Relaxed structures: amorphous C59H41 at 2.539 g/cm³

A learned potential made each cell by melting and quenching, and DFT then relaxed it at 0 K.

A cell of the glass, at a fixed density (C83H58), relaxed in r2SCAN+rVV10:
141
Lattice="8.8375 0 0 0 8.8375 0 0 0 8.8375" pbc="T T T"
C 2.43 4.639 0.009
C 0.495 8.569 0.01
C 6.976 1.474 0.136
C 3.933 4.641 0.181
C 5.549 6.406 0.324
H 4.196 1.35 0.391
C 6.65 3.986 0.43
H 8.566 3.174 0.526
H 6.458 5.877 0.478
H 8.673 4.865 0.599
H 5.655 7.406 0.633
H 6.2 8.564 0.575
H 0.703 6.435 0.764
C 4.354 3.349 0.897
C 8.05 4.044 0.916
C 3.351 6.961 0.94
H 2.028 4.859 0.993
H 3.887 7.906 1.04
C 4.363 5.824 1.062
H 1.768 1.673 1.153
C 1.992 2.731 1.174
H 7.651 6.056 1.285
C 5.718 3.748 1.355
C 0.487 8.353 1.47
C 7.501 1.225 1.643
H 3.291 0.851 1.73
H 1.188 3.223 1.702
C 0.95 6.937 1.679
H 8.383 1.841 1.76
H 1.214 0.182 1.911
C 7.968 8.653 1.91
C 3.327 2.975 1.959
C 2.36 6.832 2.002
H 5.873 2.354 2.21
H 2.389 5.77 2.171
C 7.641 6.269 2.339
C 8.052 4.002 2.398
C 7.163 7.668 2.354
C 4.518 5.247 2.495
C 3.36 1.537 2.58
C 6.411 1.5 2.593
C 5.781 4.446 2.638
C 5.832 7.967 2.645
C 5.466 0.396 2.667
H 7.717 3.057 2.746
C 0.21 6.257 2.677
H 0.221 4.197 2.753
H 1.262 1.587 2.904
H 5.155 7.183 2.852
C 3.515 4.2 2.962
C 7.105 5.011 2.981
H 4.437 5.99 3.259
C 2.172 1.333 3.427
H 5.611 3.726 3.432
C 2.577 7.356 3.382
H 8.796 0.319 3.468
C 4.38 0.887 3.46
H 8.691 2.165 3.573
H 3.634 7.439 3.557
C 2.363 4.74 3.671
H 4.07 3.691 3.762
H 3.899 0.061 3.933
C 1.967 8.708 3.942
C 0.562 6.244 4.047
C 6.491 1.627 4.124
C 2.066 6.149 4.203
C 1.731 3.696 4.289
C 0.536 8.81 4.314
H 6.979 0.661 4.392
H 7.733 7.5 4.403
C 5.111 1.594 4.505
C 7.265 5.053 4.49
C 2.341 2.369 4.553
C 8.646 2.44 4.614
H 5.183 7.285 4.615
H 3.393 2.543 4.683
C 0.454 3.774 4.705
C 8.781 7.489 4.684
C 8.715 5.113 4.849
H 6.801 5.978 4.761
H 4.906 5.571 4.903
H 2.41 8.669 4.921
C 7.25 2.506 5.019
H 5.599 3.819 5.195
C 0.45 1.163 5.326
C 6.684 3.922 5.34
C 4.916 6.553 5.369
H 6.404 8.328 5.377
C 2.477 6.196 5.625
H 3.505 8.8 5.673
C 1.706 1.891 5.825
C 4.783 1.634 5.934
H 4.417 2.632 6.127
C 3.62 6.714 6.052
C 0.076 7.209 6.119
C 0.154 5.674 6.247
C 7.276 1.794 6.35
H 1.225 2.755 6.291
H 1.867 4.416 6.385
H 6.683 5.869 6.372
H 1.073 7.545 6.35
C 6.559 7.977 6.392
C 3.753 0.63 6.477
C 8.383 0.792 6.451
C 5.941 6.621 6.501
C 1.634 5.466 6.568
C 6.991 4.174 6.768
H 4.329 4.531 6.809
C 7.996 8.153 6.774
C 2.597 1.455 6.928
C 5.939 1.457 6.874
H 7.673 2.61 6.969
H 3.397 3.352 7.068
C 8.174 4.917 7.222
C 5.879 0.033 7.346
H 0.101 1.113 7.314
H 1.863 8.393 7.25
C 3.902 7.095 7.446
C 4.411 8.569 7.507
H 1.898 1.031 7.592
H 0.002 4.206 7.696
C 5.137 6.243 7.742
C 3.134 2.581 7.765
C 4.812 4.754 7.755
C 6.102 3.803 7.896
H 7.845 5.576 8.014
C 1.902 5.743 8.018
C 5.761 2.259 8.125
H 1.095 3.075 8.113
C 8.015 8.086 8.264
C 1.865 8.193 8.301
H 0.898 5.922 8.368
C 2.715 6.961 8.398
H 4.161 0.028 8.505
H 7.845 1.894 8.489
C 6.751 0.068 8.572
C 2.056 3.222 8.609
H 7.836 7.066 8.593
C 4.365 2.27 8.692
H 2.478 0.11 8.789
H 0.497 0.82 8.751

A cell of the glass, at a fixed density (C84H58), relaxed in r2SCAN+rVV10:
142
Lattice="8.8709 0 0 0 8.8709 0 0 0 8.8709" pbc="T T T"
H 1.276 6.198 0.025
C 0.215 6.461 0.065
H 3.17 7.477 0.089
C 8.539 1.411 0.301
C 5.089 6.742 0.333
C 1.163 1.456 0.447
H 2.34 4.81 0.421
H 6.285 2.36 0.46
C 4.869 5.259 0.522
H 7.077 6.504 0.54
C 6.697 8.605 0.538
C 4.074 7.793 0.616
C 8.154 8.853 0.606
H 3.684 2.888 0.686
H 0.873 3.7 0.662
H 5.863 4.871 0.702
H 4.676 0.958 0.759
C 8.699 3.821 0.823
C 6.365 7.195 0.958
H 6.298 0.358 1.322
C 8.16 2.5 1.313
C 6.71 2.594 1.42
H 1.914 7.138 1.36
C 2.575 4.814 1.473
C 8.675 6.193 1.461
C 1.28 0.206 1.697
H 6.362 3.567 1.711
C 4.026 5.015 1.725
C 8.636 4.89 1.83
H 3.627 0.455 1.933
C 1.381 1.652 1.895
H 4.733 2.377 1.875
H 2.214 3.892 1.913
H 1.971 5.588 1.904
C 2.151 7.952 2.025
C 3.59 8.247 1.98
C 8.699 8.665 1.982
H 6.338 1.883 2.122
H 2.312 2.094 2.176
H 4.437 4.164 2.219
H 6.356 5.003 2.264
H 4.141 5.85 2.388
C 6.618 7.114 2.433
C 8.308 7.266 2.45
C 0.063 2.11 2.553
H 5.907 0.191 2.922
C 4.441 2.309 2.898
C 8.298 0.811 3.043
H 7.246 1.006 3.014
H 3.457 2.746 2.965
C 6.366 5.764 3.011
H 1.832 7.576 2.999
C 0.016 4.521 3.139
H 4.385 1.277 3.175
C 4.258 7.917 3.275
C 5.767 8.053 3.281
H 6.056 3.619 3.396
C 0.305 3.222 3.489
H 2.372 5.264 3.52
H 3.987 6.893 3.547
H 5.452 5.719 3.58
H 2.669 1.608 3.713
H 7.153 5.517 3.677
H 1.626 0.299 3.834
H 3.952 4.56 3.808
C 0.093 6.964 3.753
C 5.324 3.007 3.901
H 6.161 1.113 4.106
C 0.341 5.555 4.139
C 2.477 0.739 4.306
C 8.619 0.352 4.407
C 1.829 5.321 4.447
C 3.651 8.741 4.405
C 4.341 3.895 4.553
C 6.089 1.991 4.698
C 1.005 3.067 4.653
C 6.25 7.881 4.677
C 0.267 7.963 4.692
H 6.613 4.481 4.776
H 6.591 6.867 4.794
H 2.497 7.259 4.813
H 7.155 8.463 4.766
H 4.461 6.434 5.091
C 1.885 4.066 5.212
C 7.37 2.281 5.332
C 2.408 6.325 5.35
C 8.413 5.437 5.449
C 8.426 1.266 5.527
H 5.504 1.648 5.54
C 3.247 3.483 5.466
H 7.989 6.418 5.517
C 2.095 1.244 5.645
C 0.886 2.082 5.681
C 7.16 4.619 5.681
C 4.129 8.626 5.665
C 3.784 5.95 5.779
C 5.445 8.254 5.833
H 4.168 1.708 5.945
C 4.223 4.53 5.861
H 5.764 6.137 6.073
C 0.782 7.872 6.13
C 3.234 2.177 6.187
C 7.524 3.308 6.151
C 1.842 0.069 6.509
C 1.418 6.569 6.46
C 1.395 4.258 6.639
C 0.461 5.42 6.637
C 6.251 5.384 6.652
H 3.994 6.385 6.744
C 8.245 0.744 6.897
C 3.239 8.61 6.857
C 0.893 2.902 7.025
H 5.645 3.393 6.964
C 5.179 4.383 6.991
C 6.097 8.252 6.997
C 7.291 7.465 7.084
C 8.539 8.199 7.16
H 2.222 4.532 7.273
H 3.361 7.626 7.277
H 1.419 0.476 7.404
C 8.296 3.078 7.37
C 7.206 6.181 7.424
H 1.959 6.668 7.398
C 3.174 2.117 7.702
C 8.128 1.691 7.819
H 6.138 1.2 7.944
C 8.442 5.536 7.885
C 3.438 0.657 8.017
H 3.419 4.992 7.953
H 5.241 6.867 8.132
C 5.877 0.174 8.219
C 1.767 2.394 8.208
C 4.331 4.47 8.225
C 8.055 4.16 8.398
H 5.056 2.558 8.546
C 4.077 3.001 8.554
H 6.984 4.179 8.569
C 0.135 7.937 8.563
H 1.151 8.272 8.648
H 2.614 0.397 8.669
C 4.55 0.232 8.836
H 1.933 3.303 8.751

A cell of the glass, at a fixed density (C83H58), relaxed in r2SCAN+rVV10:
141
Lattice="8.8375 0 0 0 8.8375 0 0 0 8.8375" pbc="T T T"
C 0.392 5.038 0.043
H 7.993 1.223 0.118
C 5.157 5.643 0.15
H 8.16 7.104 0.088
H 6.697 3.729 0.227
H 2.281 5.955 0.184
C 6.977 0.979 0.305
H 5.558 6.588 0.484
H 2.346 0.348 0.716
C 0.794 3.73 0.702
C 3.35 3.968 0.745
H 7.844 2.637 0.789
H 3.802 2.986 0.797
H 8.749 5.648 0.784
H 0.53 1.095 0.891
C 2.501 8.164 0.965
H 2.686 1.753 1.096
C 1.099 7.665 1.131
H 6.917 7.799 1.083
C 4.374 4.969 1.201
C 6.631 8.836 1.308
C 5.122 0.009 1.351
H 4.897 1.076 1.535
C 8.431 3.152 1.505
C 2.03 3.997 1.52
H 7.262 4.901 1.473
H 1.149 6.636 1.458
H 5.801 2.928 1.574
H 3.768 5.819 1.55
C 0.789 1.088 1.929
H 1.891 4.982 1.98
C 2.198 1.638 2.05
C 7.482 4.078 2.152
H 8.607 6.158 2.219
C 0.625 8.464 2.293
C 3.127 8.182 2.366
H 8.356 8.356 2.361
C 6.144 3.445 2.454
C 5.172 4.639 2.52
H 4.933 6.701 2.549
C 4.572 8.147 2.455
C 8.761 2.147 2.564
C 2.104 3.006 2.623
C 7.13 0.247 2.666
H 4.065 2.521 2.755
C 5.772 5.966 2.762
C 2.889 0.7 2.927
H 5.491 1.572 3.029
H 2.508 6.243 2.96
C 6.837 6.668 3.095
C 8.153 6.117 3.204
C 7.596 1.504 3.335
C 3.364 3.112 3.341
H 3.329 5.217 3.263
C 2.525 7.26 3.335
C 7.974 4.647 3.45
C 1.139 7.706 3.432
C 6.207 2.258 3.463
C 0.858 2.895 3.473
C 4.027 4.443 3.488
C 6.716 8.077 3.624
C 5.223 8.275 3.781
C 0.259 4.042 4.105
H 7.133 4.563 4.126
C 0.298 6.782 4.089
H 5.058 0.414 4.213
H 0.335 0.489 4.151
C 3.112 0.921 4.236
H 1.166 2.194 4.238
H 0.923 5.95 4.374
H 5.055 6.318 4.421
C 8.261 0.88 4.606
C 3.28 2.329 4.66
C 3.24 7.314 4.731
C 4.735 7.272 4.767
C 5.8 2.406 4.914
C 4.234 4.429 4.951
H 7.083 6.227 5.011
C 7.482 8.44 4.959
H 6.454 3.208 5.187
C 2.865 8.686 5.155
C 4.477 3.007 5.293
C 2.899 4.883 5.432
H 4.994 5.056 5.359
C 2.598 6.186 5.424
C 8.689 7.547 5.42
H 6.549 4.72 5.549
H 0.635 8.281 5.538
C 2.178 2.602 5.604
C 0.4 4.185 5.587
C 1.871 3.928 5.744
H 7.499 3.136 5.815
H 1.606 6.384 5.765
C 8.817 1.534 5.911
C 7.02 5.621 5.889
C 6.443 8.667 6.041
C 5.967 1.298 6.056
C 8.488 2.981 6.149
C 5.379 7.534 6.125
C 2.193 0.113 6.278
C 1.495 1.46 6.338
H 3.911 0.946 6.381
C 8.42 5.348 6.438
C 0.105 6.709 6.54
H 8.316 0.998 6.717
H 6.724 1.753 6.676
H 6.257 3.817 6.735
C 4.411 2.918 6.759
C 6.08 6.324 6.843
H 2.873 7.121 6.787
H 4.593 7.891 6.765
C 4.707 1.469 6.861
H 6.958 8.602 7.009
H 3.427 3.125 7.136
C 2.317 7.878 7.34
C 5.408 3.825 7.416
H 2.029 5.222 7.491
C 8.496 3.236 7.585
H 6.722 6.836 7.571
H 1.668 3.64 7.691
C 5.319 5.311 7.706
C 1.032 7.063 7.673
C 8.253 4.693 7.801
C 1.515 1.684 7.852
H 7.728 2.617 7.994
H 0.984 0.833 8.229
H 2.541 1.568 8.152
C 0.981 2.994 8.223
H 7.275 4.943 8.164
C 4.723 1.13 8.28
C 1.535 5.77 8.276
H 5.429 8.009 8.312
H 3.186 4.149 8.535
H 8.664 8.653 8.452
C 5.985 3.141 8.551
H 3.619 6.801 8.566
C 3.305 7.832 8.605
H 3.897 1.654 8.744
C 5.959 1.799 8.724
C 0.219 7.699 8.756
C 4.634 8.581 8.763

A cell of the glass, at a fixed density (C84H58), relaxed in r2SCAN+rVV10:
142
Lattice="8.8709 0 0 0 8.8709 0 0 0 8.8709" pbc="T T T"
C 6.041 0.905 0.137
H 7.939 1.333 0.057
C 0.432 5.513 0.057
C 4.583 0.815 0.212
C 5.123 4.411 0.201
H 4.472 5.297 0.235
C 6.994 6.156 0.154
H 7.067 2.932 0.371
C 0.94 3.131 0.407
C 6.036 7.321 0.362
C 0.635 0.129 0.492
C 8.47 6.473 0.52
C 2.088 0.526 0.582
H 1.823 3.642 0.726
C 7.495 3.851 0.744
C 4.446 3.243 0.834
C 6.447 4.894 0.785
H 1.93 6.49 0.885
C 2.974 8.224 0.934
H 6.495 1.059 1.099
H 3.149 4.646 1.225
C 0.007 7.766 1.172
C 4.263 8.801 1.445
C 1.178 0.992 1.631
C 0.553 2.312 1.612
H 7.954 8.187 1.574
H 8.362 2.096 1.655
C 2.268 7.156 1.651
C 5.543 7.932 1.695
H 7.779 3.657 1.766
H 6.262 5.123 1.805
H 1.57 4.846 1.851
H 4.657 5.379 1.863
H 6.32 8.61 1.956
C 2.598 4.857 2.128
H 0.091 5.169 2.086
C 4.811 2.939 2.2
H 5.89 2.956 2.23
C 0.983 7.591 2.292
H 4.015 0.426 2.381
H 4.449 1.95 2.399
H 0.729 2.92 2.509
H 7.233 1.088 2.56
C 2.981 6.227 2.589
H 2.471 2.878 2.733
C 4.477 5.984 2.731
C 5.583 6.908 2.723
C 1.059 0.13 2.85
H 5.557 1.036 2.966
H 7.039 4.504 2.952
H 0.078 0.364 3.238
C 2.828 3.812 3.155
C 0.082 5.306 3.161
C 6.826 6.592 3.223
C 6.531 1.061 3.396
H 6.804 3.094 3.402
C 7.489 5.271 3.549
C 0.784 6.644 3.457
C 4.257 3.669 3.56
H 8.843 1.879 3.772
C 7.595 7.646 3.751
C 2.057 0.172 3.924
C 4.691 5.075 3.883
C 2.241 6.571 3.866
H 2.673 2.105 4.05
C 0.682 4.262 3.957
C 6.842 2.312 4.138
H 5.716 5.053 4.143
C 2.703 7.921 4.243
C 6.881 8.783 4.213
H 4.583 0.946 4.285
C 2.043 4.243 4.34
C 8.762 7.357 4.347
C 8.24 2.259 4.571
C 2.281 1.377 4.729
C 4.594 3.047 4.857
C 8.703 3.628 4.914
C 2.52 5.557 4.894
C 7.632 4.697 4.972
C 3.871 8.017 5.015
H 1.333 1.769 5.056
H 2.103 3.502 5.096
C 3.991 5.576 5.148
C 4.395 0.494 5.255
C 5.99 2.808 5.268
H 8.325 1.568 5.387
C 6.794 0.006 5.517
H 8.151 5.466 5.523
H 6.799 6.364 5.453
C 4.435 6.93 5.513
C 6.563 4.116 5.728
C 0.091 7.786 5.711
H 1.931 5.764 5.771
H 0.751 8.637 5.826
C 3.303 1.314 5.852
H 0.33 3.616 5.894
H 4.27 4.922 5.956
C 5.604 0.569 6.138
C 3.797 2.715 6.057
H 2.942 3.307 6.228
H 0.578 6.965 6.215
C 6.764 6.782 6.43
C 7.628 8.03 6.354
H 0.723 1.172 6.515
C 5.869 1.968 6.537
C 5.332 7.106 6.631
H 2.345 7.191 6.691
H 2.543 4.437 6.816
H 2.143 0.051 6.939
H 6.829 2.05 7.018
H 8.436 2.341 7.043
C 6.319 4.564 7.005
H 0.912 5.587 7.051
C 2.958 0.701 7.178
C 5.312 8.453 7.226
C 4.721 2.7 7.304
H 1.681 3.171 7.345
H 8.128 5.519 7.293
H 4.956 6.387 7.346
C 0.325 1.651 7.387
C 7.095 5.761 7.465
H 3.587 5.482 7.587
C 5.334 3.974 7.715
C 2.038 7.179 7.731
H 8.552 3.904 7.791
C 2.703 4.904 7.752
H 1.225 7.868 7.836
C 7.753 8.463 7.771
C 4.047 8.779 7.885
C 1.528 5.785 7.957
C 1.399 2.415 8.053
H 8.249 7.574 8.13
C 8.589 0.706 8.34
C 6.368 8.498 8.326
C 2.558 1.553 8.367
H 6.326 1.759 8.446
H 2.922 4.156 8.482
C 3.265 7.63 8.481
C 3.992 2.171 8.718
H 3.805 6.722 8.669
C 8.753 4.127 8.84
H 5.155 6.87 8.861

A cell of the glass, at a fixed density (C83H58), relaxed in r2SCAN+rVV10:
141
Lattice="8.8375 0 0 0 8.8375 0 0 0 8.8375" pbc="T T T"
C 2.151 0.288 0.037
C 7.765 1.194 0
H 2.119 7.006 0.01
H 3.217 0.258 0.093
H 5.249 5.658 0.106
C 5.259 4.591 0.23
H 6.78 6.956 0.176
C 5.029 8.105 0.171
C 6.497 2.034 0.265
H 3.685 3.27 0.334
H 1.895 2.284 0.389
C 0.183 7.646 0.376
H 4.931 0.272 0.534
H 4.125 7.592 0.465
C 2.996 5.171 0.587
H 7.637 5.609 0.643
H 3.491 6.133 0.632
C 1.688 7.81 0.572
C 8.162 8.827 0.681
H 6.128 4.356 0.805
H 0.961 5.517 0.82
C 1.635 1.366 0.904
C 7.266 3.141 0.868
C 4.013 4.155 0.913
C 6.185 7.485 0.907
H 5.787 1.644 0.978
C 0.144 1.232 1.091
H 8.717 6.907 1.1
H 0.849 3.389 1.212
H 3.912 1.098 1.335
C 1.78 5.223 1.455
C 7.106 8.453 1.61
H 6.519 0.466 1.916
H 6.427 5.679 1.907
C 1.414 3.879 1.991
H 4.803 6.26 2.045
C 5.834 6.562 2.035
C 2.094 7.649 2.041
C 3.881 3.437 2.139
H 8.203 5.398 2.181
C 3.577 0.838 2.348
C 2.247 1.589 2.311
C 7.267 3.39 2.267
C 8.783 1.298 2.457
C 2.542 3.047 2.479
H 1.307 8.235 2.512
C 3.388 8.236 2.517
C 1.91 6.214 2.557
H 8.364 7.102 2.711
C 4.861 2.81 2.793
C 8.069 4.563 2.841
H 5.683 4.589 2.869
H 3.778 5.258 2.912
C 7.576 7.827 2.862
C 4.699 1.472 3.113
C 7.809 2.072 3.123
C 6.023 3.582 3.055
H 0.976 6.211 3.113
C 0.539 3.986 3.182
C 1.121 1.406 3.314
C 6.346 7.176 3.315
H 2.544 3.179 3.546
C 2.979 5.702 3.519
C 4.118 7.729 3.55
H 7.871 8.577 3.579
C 5.686 0.829 3.767
C 0.25 2.686 3.812
H 1.023 4.578 3.93
C 5.413 8.237 3.959
C 6.94 1.511 4.136
H 2.661 4.832 4.079
C 7.404 4.932 4.146
H 2.035 7.615 4.069
H 0.299 7.73 4.071
C 6.495 6.122 4.322
H 5.464 5.784 4.375
C 3.684 6.666 4.361
H 3.452 0.503 4.538
C 6.546 3.721 4.498
C 1.365 0.664 4.616
C 1.196 8.023 4.559
H 3.806 2.637 4.703
H 8.196 5.049 4.844
H 4.619 4.53 4.927
H 1.676 5.518 4.956
H 5.427 8.063 5.022
H 8.266 0.664 5.163
C 2.716 0.916 5.196
C 7.208 2.498 5.244
H 2.213 3.007 5.162
C 8.739 2.619 5.279
C 3.044 2.371 5.432
C 5.447 4.009 5.385
C 0.33 1.173 5.531
H 5.077 3.037 5.644
C 6.85 6.687 5.635
H 6.756 7.761 5.644
C 1.047 5.916 5.707
H 7.869 6.467 5.797
C 3.695 6.78 5.788
H 4.805 0.601 5.905
C 1.196 7.373 5.887
H 8.071 8.075 6.228
H 3.723 4.755 6.328
H 6.477 0.922 6.403
H 1.476 3.449 6.424
C 0.409 3.604 6.403
C 2.574 7.522 6.443
C 2.869 0.174 6.502
C 0.345 5.114 6.495
C 6.016 4.626 6.627
C 6.852 1.902 6.673
H 7.055 4.323 6.672
C 6.042 6.104 6.72
C 3.535 2.707 6.784
C 0.155 8.041 6.769
C 4.332 0.441 6.875
C 0.448 0.682 6.922
C 4.751 6.823 6.86
C 3.764 4.068 7.203
H 6.171 8.361 7.297
H 2.26 5.549 7.436
C 1.864 0.763 7.472
C 8.194 1.613 7.51
H 2.152 1.831 7.483
C 4.416 1.767 7.53
H 2.571 7.217 7.472
C 5.114 8.168 7.509
H 6.557 6.303 7.645
C 5.791 2.431 7.74
C 8.806 2.964 7.711
C 5.272 3.962 7.729
C 8.722 5.796 7.686
H 4.208 6.32 7.656
C 8.829 7.135 7.877
C 2.662 4.756 8.03
H 0.892 2.765 8.227
H 1.862 4.044 8.174
H 4.026 1.706 8.56
C 8.076 3.752 8.728
C 8.172 5.072 8.733

A cell of the glass, at a fixed density (C84H58), relaxed in r2SCAN+rVV10:
142
Lattice="8.8709 0 0 0 8.8709 0 0 0 8.8709" pbc="T T T"
C 3.203 6.499 0.046
C 4.222 1.145 0.071
C 8.311 3.96 0.268
C 0.999 6.186 0.306
H 2.341 4.637 0.549
C 3.572 7.833 0.515
C 5.633 0.788 0.576
H 6.142 1.72 0.699
C 1.998 2.014 0.674
C 6.882 4.639 0.699
H 8.501 8.704 0.662
C 2.323 5.668 0.839
H 5.462 3.114 0.917
C 7.291 7.053 0.943
H 4.531 5.828 1.043
H 4.512 7.737 1.006
C 3.178 1.273 1.186
H 3.276 3.625 1.172
H 0.596 6.677 1.161
H 1.685 8.579 1.287
H 7.652 1.975 1.414
C 0.202 3.504 1.435
C 7.462 5.798 1.423
C 8.088 8.137 1.477
C 2.748 8.654 1.496
C 0.983 2.272 1.551
C 5.971 3.779 1.602
C 5.837 0.124 1.956
H 5.585 7.945 1.955
C 4.327 5.692 2.096
H 0.059 7.813 2.057
H 6.58 3.173 2.238
C 3.529 3.506 2.209
C 2.791 5.708 2.324
C 7.268 0.149 2.378
C 7.854 1.498 2.353
H 4.766 1.936 2.406
C 3.696 2.039 2.406
C 8.406 5.527 2.444
C 0.441 1.423 2.5
C 4.831 4.335 2.458
C 0.226 4.35 2.517
H 4.83 6.502 2.583
H 5.233 0.546 2.732
H 1.22 7.019 2.799
C 2.928 8.187 2.915
H 6.506 6.551 3.018
H 7.33 2.062 3.099
C 2.595 4.351 3.114
C 2.242 6.874 3.127
H 8.59 6.277 3.186
H 3.985 8.072 3.155
H 1.146 2.882 3.549
H 7.07 4.517 3.547
C 1.138 3.958 3.605
C 0.918 0.652 3.658
C 7.548 8.521 3.739
C 3.202 1.595 3.751
C 2.377 0.332 3.872
H 7.716 3.022 3.981
C 4.912 4.401 3.994
H 6.216 1.51 4.051
H 2.568 2.368 4.127
C 6.469 6.524 4.093
C 8.82 8.501 4.129
C 3.478 4.269 4.273
C 7.213 3.873 4.387
H 7.368 6.056 4.433
H 4.46 6.466 4.376
H 5.563 8.379 4.371
H 0.756 1.404 4.468
C 5.282 5.784 4.518
C 2.175 6.532 4.58
C 6.523 7.929 4.591
H 1.509 5.693 4.705
H 4.485 0.358 4.776
C 4.276 1.409 4.754
C 5.625 1.956 4.833
H 7.782 1.277 4.935
C 5.808 3.467 4.86
H 3.128 6.212 4.946
C 0.681 4.203 5.066
H 8.712 6.7 5.142
C 8.217 4.435 5.344
C 0.225 7.7 5.32
C 2.475 8.726 5.325
C 3.103 3.977 5.517
H 1.644 2.53 5.609
H 5.381 5.601 5.563
C 1.688 7.518 5.584
H 3.483 8.424 5.623
H 3.798 1.613 5.683
C 7.678 1.619 5.948
H 8.004 2.635 5.91
H 2.258 0.683 5.987
C 1.753 3.574 5.959
H 0.708 0.944 6.147
C 6.815 8.001 6.089
C 6.189 1.485 6.249
H 4.885 6.659 6.163
C 5.46 3.76 6.33
H 6.631 7.001 6.431
C 4.017 4.021 6.527
C 7.623 4.977 6.533
C 8.269 8.21 6.501
C 8.677 0.848 6.729
H 1.464 5.827 6.679
C 5.94 0.089 6.866
C 1.904 6.793 6.912
H 3.681 1.583 7.02
C 6.4 4.665 6.987
H 3.425 5.363 7.15
C 4.605 6.968 7.141
C 4.607 8.393 7.128
C 5.551 2.479 7.169
H 7.772 3.105 7.335
C 1.946 3.41 7.486
C 8.37 5.801 7.453
C 3.274 6.402 7.491
C 8.617 7.175 7.47
H 2.162 1.366 7.57
C 3.454 3.452 7.748
H 2.754 0.076 7.847
C 4.202 2.144 7.773
C 0.164 1.606 8.035
H 6.144 2.706 8.016
H 1.438 4.229 7.995
C 1.578 2.097 8.106
C 1.052 7.268 8.088
C 5.605 6.495 8.191
C 3.756 8.794 8.245
C 8.089 2.748 8.277
H 7.413 0.359 8.422
C 5.981 5.065 8.354
H 1.319 8.255 8.44
C 6.407 8.862 8.377
H 5.078 4.519 8.543
H 3.665 4.053 8.619
C 0.064 5.217 8.56
H 7.255 2.272 8.745
C 6.437 7.411 8.742
H 0.098 0.929 8.868
